Relaxed structures: P63mc CdS(10-10) on I41/a SrWO4(101)

4 cells of CdS(10-10) on 3 of SrWO4(101), with [2-42-3] along [1-3-1]; the film is strained by −2.3% and −3.7% in the plane and +3.5% along its normal. The learned potential PET-MAD placed the film on the substrate, for up to three pairs of terminations. DFT then relaxed up to 6 Å on each side of the interface, with the rest of the substrate held and the rest of the film rigid, and the same atoms of each slab alone.

The interface (48 Cd, 96 O, 48 S, 24 Sr and 24 W atoms), relaxed in r2SCAN+rVV10:
240
Lattice="8.1093 6.5091 0 -8.1093 6.5091 0 0 0 53.76" pbc="T T F"
O -3.767 5.988 6.503
O 1.64 5.988 6.503
O 7.046 5.988 6.503
Sr -5.343 7.894 6.79
Sr 0.063 7.894 6.79
Sr 5.469 7.894 6.79
O -2.048 3.723 6.909
O 3.358 3.723 6.909
O 0.655 10.232 6.909
O 0.711 2.721 7.426
O -1.992 9.23 7.426
O 3.414 9.23 7.426
W -2.703 5.18 7.668
W 2.703 5.18 7.668
W 0 11.689 7.668
O -6.727 6.29 7.987
O -1.321 6.29 7.987
O 4.085 6.29 7.987
O -1.265 1.232 8.779
O -3.968 7.742 8.779
O 1.438 7.742 8.779
W 0.012 2.464 9.024
W -2.691 8.973 9.024
W 2.715 8.973 9.024
O -3.53 4.802 9.224
O 1.876 4.801 9.224
O -0.827 11.311 9.224
O -0.784 3.887 9.757
O 4.622 3.887 9.757
O 1.919 10.396 9.757
O 1.317 1.89 10.103
O -1.386 8.399 10.103
O 4.02 8.399 10.103
Sr -5.407 6.247 10.227
Sr -0.001 6.247 10.227
Sr 5.405 6.247 10.227
Sr -2.703 3.59 11.457
Sr 2.703 3.59 11.457
Sr 0 10.099 11.457
O -1.272 1.473 11.569
O -3.975 7.982 11.569
O 1.431 7.982 11.569
O -7.332 5.978 11.94
O -1.926 5.978 11.94
O 3.48 5.978 11.94
O -4.629 5.083 12.348
O 0.777 5.083 12.348
O 6.183 5.083 12.348
W 0 0.896 12.687
W -2.703 7.406 12.687
W 2.703 7.406 12.687
O 1.272 2.118 12.983
O -1.431 8.628 12.983
O 3.975 8.628 12.983
O -1.272 3.49 13.62
O 4.134 3.49 13.62
O 1.431 9.999 13.62
W -5.406 4.712 13.916
W 0 4.712 13.916
W 5.406 4.712 13.916
O -3.48 7.035 14.255
O 1.926 7.035 14.255
O 7.332 7.035 14.255
O -6.183 6.14 14.663
O -0.777 6.14 14.663
O 4.629 6.14 14.663
O -4.134 4.136 15.034
O 1.272 4.136 15.034
O -1.431 10.645 15.034
Sr -5.406 8.528 15.146
Sr 0 8.528 15.146
Sr 5.406 8.528 15.146
Sr -2.703 5.835 16.375
Sr 2.703 5.835 16.375
Sr 0 12.344 16.375
O -1.272 3.718 16.487
O 4.134 3.718 16.487
O 1.431 10.227 16.487
O 0.777 1.714 16.858
O -1.926 8.223 16.858
O 3.48 8.223 16.858
O -4.629 7.328 17.266
O 0.777 7.328 17.266
O 6.183 7.328 17.266
W 0 3.142 17.605
W -2.703 9.651 17.605
W 2.703 9.651 17.605
O -4.134 4.364 17.901
O 1.272 4.364 17.901
O -1.431 10.873 17.901
O -6.678 5.735 18.538
O -1.272 5.735 18.538
O 4.134 5.735 18.538
W -5.406 6.957 18.834
W 0 6.957 18.834
W 5.406 6.957 18.834
O -0.777 2.771 19.172
O -3.48 9.28 19.172
O 1.926 9.28 19.172
O 1.926 1.876 19.581
O -0.777 8.385 19.581
O 4.629 8.385 19.581
O 1.273 6.392 19.95
O -4.143 6.386 19.963
O 6.655 6.371 19.966
Sr -2.69 4.263 20.064
Sr 2.703 4.259 20.078
Sr -0.002 10.758 20.076
Sr -0.025 1.585 21.27
O -6.71 5.992 21.341
Sr -2.682 8.102 21.309
Sr 2.704 8.097 21.288
O -1.299 5.998 21.398
O 4.091 5.975 21.454
O -4.633 3.981 21.702
O 0.752 3.994 21.724
O -1.929 10.469 21.751
O -1.915 3.021 22.224
O 3.496 2.988 22.239
O 0.759 9.467 22.252
W -5.413 5.416 22.429
W -0.045 5.391 22.521
W 5.414 5.383 22.512
O 6.684 6.611 22.84
O -4.195 6.689 22.813
O 1.164 6.691 22.863
O 1.267 1.556 23.493
O 4.138 8.052 23.551
O -1.279 7.99 23.735
W -2.673 2.739 23.82
W 2.591 2.725 23.76
O -6.212 5.015 23.937
W 0.106 9.122 23.881
O -0.911 4.984 23.995
O 4.668 4.99 24.058
O 1.835 4.212 24.318
O -3.504 4.137 24.499
O -0.622 10.56 24.568
Sr 2.731 6.441 24.742
Sr -2.916 6.505 24.897
Sr 0.004 12.935 24.863
O -1.555 2.08 25.085
O 1.372 8.59 25.086
O -4.554 8.624 25.162
Cd 2.31 9.741 26.856
S -5.633 5.709 26.959
Cd -1.534 2.993 27.17
Cd 2.717 2.95 27.211
S -1.561 5.479 27.242
S 6.545 5.713 27.277
S 2.533 5.416 27.401
Cd -1.533 9.847 27.719
S 4.362 8.893 28.272
S 0.555 2.243 28.371
S 0.555 8.746 28.448
Cd -3.647 5.969 28.518
Cd 0.438 6.192 28.5
S -3.475 8.566 28.535
Cd -7.535 6.222 28.55
Cd 4.497 6.387 28.558
Cd 0.469 2.932 30.834
Cd 4.509 9.385 30.806
S -3.601 5.4 30.934
S 0.46 5.453 30.909
S 4.529 5.469 30.898
Cd 0.48 9.418 30.884
Cd -3.6 9.454 30.897
S 0.472 11.947 30.905
S -1.561 2.215 32.192
S 2.493 2.215 32.192
Cd -5.616 6.207 32.159
Cd -1.562 6.207 32.159
Cd 2.493 6.207 32.159
Cd 6.548 6.207 32.159
S -1.561 8.724 32.192
S 2.493 8.724 32.192
Cd -1.561 2.952 34.608
Cd 2.494 2.952 34.608
S -5.616 5.469 34.575
S -1.562 5.469 34.575
S 2.493 5.469 34.575
S 6.548 5.469 34.575
Cd -1.561 9.461 34.608
Cd 2.494 9.461 34.608
S 0.466 2.215 35.91
Cd -7.644 6.207 35.877
Cd -3.589 6.207 35.877
Cd 0.466 6.207 35.877
Cd 4.52 6.207 35.877
S -3.588 8.724 35.91
S 0.466 8.724 35.91
S 4.521 8.724 35.91
Cd -3.588 2.952 38.327
Cd 0.466 2.952 38.327
S -3.589 5.469 38.293
S 0.466 5.469 38.293
S 4.52 5.469 38.293
Cd -3.588 9.461 38.327
Cd 0.466 9.461 38.327
S 0.466 11.978 38.293
S -1.561 2.215 39.629
S 2.493 2.215 39.629
Cd -5.616 6.207 39.596
Cd -1.562 6.207 39.596
Cd 2.493 6.207 39.596
Cd 6.548 6.207 39.596
S -1.561 8.724 39.629
S 2.493 8.724 39.629
Cd -1.561 2.952 42.045
Cd 2.494 2.952 42.045
S -5.616 5.469 42.012
S -1.562 5.469 42.012
S 2.493 5.469 42.012
S 6.548 5.469 42.012
Cd -1.561 9.461 42.045
Cd 2.494 9.461 42.045
Cd -7.643 6.276 43.234
Cd -3.589 6.276 43.234
Cd 0.466 6.276 43.234
Cd 4.521 6.276 43.234
S 0.467 2.279 43.394
S -3.588 8.789 43.394
S 0.467 8.789 43.394
S 4.521 8.789 43.394
S -3.587 5.509 45.652
S 0.468 5.509 45.652
S 4.522 5.509 45.652
S 0.468 12.019 45.652
Cd -3.587 2.967 45.898
Cd 0.467 2.967 45.898
Cd -3.587 9.476 45.898
Cd 0.467 9.476 45.898
Cd -5.614 6.68 46.424
Cd -1.559 6.68 46.424
Cd 2.495 6.68 46.424
Cd 6.55 6.68 46.424
S -1.561 2.415 47.261
S 2.494 2.415 47.261
S -1.561 8.925 47.261
S 2.494 8.925 47.261

The strained slab of P63mc CdS(10-10) alone (48 Cd and 48 S atoms), relaxed in r2SCAN+rVV10:
96
Lattice="8.1093 6.5091 0 -8.1093 6.5091 0 0 0 33.6" pbc="T T F"
S -5.617 5.679 6.645
S -1.562 5.679 6.645
S 2.492 5.679 6.645
S 6.547 5.679 6.645
Cd -1.563 3.432 7.475
Cd 2.491 3.432 7.475
Cd -1.563 9.942 7.475
Cd 2.491 9.942 7.476
Cd -7.644 6.224 8.005
Cd -3.589 6.224 8.005
Cd 0.465 6.224 8.005
Cd 4.52 6.224 8.005
S 0.464 2.259 8.249
S -3.59 8.768 8.249
S 0.464 8.768 8.249
S 4.519 8.768 8.249
S -3.594 5.531 10.503
S 0.461 5.531 10.503
S 4.516 5.531 10.503
S 0.461 12.04 10.503
Cd -3.594 3.017 10.665
Cd 0.461 3.017 10.665
Cd -3.594 9.527 10.665
Cd 0.461 9.527 10.665
S -1.566 2.21 11.886
S 2.489 2.209 11.886
Cd -5.621 6.201 11.853
Cd -1.567 6.201 11.853
Cd 2.488 6.201 11.853
Cd 6.543 6.201 11.853
S -1.566 8.719 11.886
S 2.489 8.719 11.886
Cd -1.566 2.946 14.302
Cd 2.489 2.946 14.302
S -5.621 5.464 14.269
S -1.567 5.464 14.269
S 2.488 5.463 14.269
S 6.543 5.463 14.269
Cd -1.566 9.456 14.302
Cd 2.489 9.456 14.302
S 0.461 2.209 15.604
Cd -7.648 6.201 15.572
Cd -3.594 6.201 15.572
Cd 0.461 6.201 15.572
Cd 4.516 6.201 15.572
S -3.593 8.719 15.604
S 0.461 8.719 15.604
S 4.516 8.719 15.604
Cd -3.593 2.946 18.021
Cd 0.461 2.946 18.021
S -3.594 5.464 17.987
S 0.461 5.463 17.987
S 4.516 5.463 17.987
Cd -3.593 9.456 18.021
Cd 0.461 9.456 18.021
S 0.461 11.973 17.987
S -1.566 2.21 19.323
S 2.489 2.209 19.323
Cd -5.621 6.201 19.29
Cd -1.567 6.201 19.29
Cd 2.488 6.201 19.29
Cd 6.543 6.201 19.29
S -1.566 8.719 19.323
S 2.489 8.719 19.323
Cd -1.566 2.946 21.739
Cd 2.489 2.946 21.739
S -5.621 5.464 21.706
S -1.567 5.464 21.706
S 2.488 5.463 21.706
S 6.543 5.463 21.706
Cd -1.566 9.456 21.739
Cd 2.489 9.456 21.739
Cd -7.648 6.27 22.929
Cd -3.594 6.27 22.929
Cd 0.461 6.27 22.929
Cd 4.516 6.27 22.929
S 0.462 2.274 23.088
S -3.593 8.783 23.088
S 0.462 8.783 23.088
S 4.516 8.783 23.088
S -3.592 5.504 25.346
S 0.463 5.504 25.346
S 4.517 5.504 25.346
S 0.463 12.013 25.346
Cd -3.592 2.961 25.592
Cd 0.462 2.961 25.592
Cd -3.592 9.47 25.592
Cd 0.462 9.47 25.592
Cd -5.619 6.674 26.119
Cd -1.564 6.674 26.119
Cd 2.49 6.674 26.119
Cd 6.545 6.674 26.119
S -1.565 2.41 26.955
S 2.489 2.41 26.955
S -1.565 8.919 26.955
S 2.489 8.919 26.955
